Relaxed crystal structures

Na2AgBi (P4/mmm), relaxed in r2SCAN+rVV10:
{"group": "P4/mmm", "cell": {"a": 3.397, "c": 8.508}, "sites": [["Bi", "1a", 0, 0, 0], ["Na", "2h", 0.5, 0.5, 0.2715], ["Ag", "1b", 0, 0, 0.5]]}

Li5Hg2Bi5 (P4mm), relaxed in r2SCAN+rVV10:
{"group": "P4mm", "cell": {"a": 3.296, "c": 26.121}, "sites": [["Bi", "1a", 0, 0, 0], ["Li", "1b", 0.5, 0.5, 0.0816], ["Bi", "1a", 0, 0, 0.1627], ["Li", "1b", 0.5, 0.5, 0.2458], ["Bi", "1a", 0, 0, 0.328], ["Li", "1b", 0.5, 0.5, 0.411], ["Bi", "1a", 0, 0, 0.4935], ["Li", "1b", 0.5, 0.5, 0.5759], ["Bi", "1a", 0, 0, 0.6591], ["Li", "1b", 0.5, 0.5, 0.7409], ["Hg", "1a", 0, 0, 0.8115], ["Hg", "1b", 0.5, 0.5, 0.8965]]}

Li5Hg2Bi5 (P4mm), relaxed in PBE:
{"group": "P4mm", "cell": {"a": 3.344, "c": 26.267}, "sites": [["Bi", "1a", 0, 0, 0], ["Li", "1b", 0.5, 0.5, 0.0808], ["Bi", "1a", 0, 0, 0.1614], ["Li", "1b", 0.5, 0.5, 0.2437], ["Bi", "1a", 0, 0, 0.3253], ["Li", "1b", 0.5, 0.5, 0.4074], ["Bi", "1a", 0, 0, 0.4889], ["Li", "1b", 0.5, 0.5, 0.5705], ["Bi", "1a", 0, 0, 0.6525], ["Li", "1b", 0.5, 0.5, 0.7343], ["Hg", "1a", 0, 0, 0.8043], ["Hg", "1b", 0.5, 0.5, 0.894]]}

Li5Hg2Bi5 (P4/mmm), relaxed in r2SCAN+rVV10:
{"group": "P4/mmm", "cell": {"a": 3.295, "c": 26.036}, "sites": [["Bi", "1a", 0, 0, 0], ["Li", "2h", 0.5, 0.5, 0.0828], ["Bi", "2g", 0, 0, 0.1667], ["Li", "2h", 0.5, 0.5, 0.2477], ["Bi", "2g", 0, 0, 0.33], ["Hg", "2h", 0.5, 0.5, 0.4309], ["Li", "1b", 0, 0, 0.5]]}

Li5Hg2Bi5 (I4mm), relaxed in r2SCAN+rVV10:
{"group": "I4mm", "cell": {"a": 3.346, "c": 50.296}, "sites": [["Hg", "2a", 0, 0, 0], ["Hg", "2a", 0, 0, 0.5409], ["Li", "2a", 0, 0, 0.0747], ["Bi", "2a", 0, 0, 0.6159], ["Li", "2a", 0, 0, 0.1559], ["Bi", "2a", 0, 0, 0.6973], ["Bi", "2a", 0, 0, 0.7607], ["Li", "2a", 0, 0, 0.3023], ["Bi", "2a", 0, 0, 0.8425], ["Li", "2a", 0, 0, 0.3841], ["Bi", "2a", 0, 0, 0.9259], ["Li", "2a", 0, 0, 0.4664]]}

Li5Hg2Bi5 (P4mm), relaxed in r2SCAN+rVV10:
{"group": "P4mm", "cell": {"a": 3.388, "c": 23.996}, "sites": [["Hg", "1a", 0, 0, 0], ["Hg", "1b", 0.5, 0.5, 0.0829], ["Li", "1a", 0, 0, 0.1508], ["Bi", "1b", 0.5, 0.5, 0.2341], ["Li", "1a", 0, 0, 0.3137], ["Bi", "1b", 0.5, 0.5, 0.3943], ["Bi", "1a", 0, 0, 0.514], ["Li", "1b", 0.5, 0.5, 0.5956], ["Bi", "1a", 0, 0, 0.6765], ["Li", "1b", 0.5, 0.5, 0.7615], ["Bi", "1a", 0, 0, 0.847], ["Li", "1b", 0.5, 0.5, 0.9314]]}

Li5Cd2Bi5 (P4mm), relaxed in r2SCAN+rVV10:
{"group": "P4mm", "cell": {"a": 3.304, "c": 25.677}, "sites": [["Bi", "1a", 0, 0, 0], ["Li", "1b", 0.5, 0.5, 0.0845], ["Bi", "1a", 0, 0, 0.1651], ["Li", "1b", 0.5, 0.5, 0.2489], ["Bi", "1a", 0, 0, 0.3322], ["Li", "1b", 0.5, 0.5, 0.4161], ["Bi", "1a", 0, 0, 0.4999], ["Li", "1b", 0.5, 0.5, 0.583], ["Bi", "1a", 0, 0, 0.6677], ["Li", "1b", 0.5, 0.5, 0.7492], ["Cd", "1a", 0, 0, 0.825], ["Cd", "1b", 0.5, 0.5, 0.9016]]}

Li5Hg2Bi5 (I4mm), relaxed in r2SCAN+rVV10:
{"group": "I4mm", "cell": {"a": 3.298, "c": 52.488}, "sites": [["Bi", "2a", 0, 0, 0], ["Li", "2a", 0, 0, 0.5407], ["Bi", "2a", 0, 0, 0.0807], ["Li", "2a", 0, 0, 0.6221], ["Bi", "2a", 0, 0, 0.1631], ["Li", "2a", 0, 0, 0.7042], ["Bi", "2a", 0, 0, 0.2456], ["Li", "2a", 0, 0, 0.786], ["Bi", "2a", 0, 0, 0.3275], ["Li", "2a", 0, 0, 0.8676], ["Hg", "2a", 0, 0, 0.4015], ["Hg", "2a", 0, 0, 0.9424]]}

Na2Li3Hg2Bi5 (I4mm), relaxed in r2SCAN+rVV10:
{"group": "I4mm", "cell": {"a": 3.332, "c": 54.617}, "sites": [["Bi", "2a", 0, 0, 0], ["Na", "2a", 0, 0, 0.5452], ["Bi", "2a", 0, 0, 0.0899], ["Li", "2a", 0, 0, 0.6284], ["Bi", "2a", 0, 0, 0.1679], ["Li", "2a", 0, 0, 0.7066], ["Bi", "2a", 0, 0, 0.2457], ["Li", "2a", 0, 0, 0.7846], ["Bi", "2a", 0, 0, 0.3227], ["Na", "2a", 0, 0, 0.8672], ["Hg", "2a", 0, 0, 0.4059], ["Hg", "2a", 0, 0, 0.945]]}

Na2Li3Hg2Bi5 (I4mm), relaxed in r2SCAN:
{"group": "I4mm", "cell": {"a": 3.353, "c": 55.117}, "sites": [["Bi", "2a", 0, 0, 0], ["Na", "2a", 0, 0, 0.5452], ["Bi", "2a", 0, 0, 0.0898], ["Li", "2a", 0, 0, 0.6281], ["Bi", "2a", 0, 0, 0.1675], ["Li", "2a", 0, 0, 0.7062], ["Bi", "2a", 0, 0, 0.2453], ["Li", "2a", 0, 0, 0.784], ["Bi", "2a", 0, 0, 0.3221], ["Na", "2a", 0, 0, 0.8663], ["Hg", "2a", 0, 0, 0.4052], ["Hg", "2a", 0, 0, 0.9449]]}

Na2Li3Hg2Bi5 (P3m1), relaxed in r2SCAN+rVV10:
{"group": "P3m1", "cell": {"a": 4.834, "c": 15.189}, "sites": [["Bi", "1a", 0, 0, 0], ["Hg", "1b", "1/3", "2/3", 0.0665], ["Na", "1c", "2/3", "1/3", 0.1353], ["Li", "1a", 0, 0, 0.2163], ["Bi", "1b", "1/3", "2/3", 0.281], ["Li", "1c", "2/3", "1/3", 0.3428], ["Na", "1a", 0, 0, 0.4227], ["Hg", "1b", "1/3", "2/3", 0.4964], ["Bi", "1c", "2/3", "1/3", 0.5656], ["Li", "1a", 0, 0, 0.6679], ["Bi", "1b", "1/3", "2/3", 0.7602], ["Bi", "1c", "2/3", "1/3", 0.8607]]}
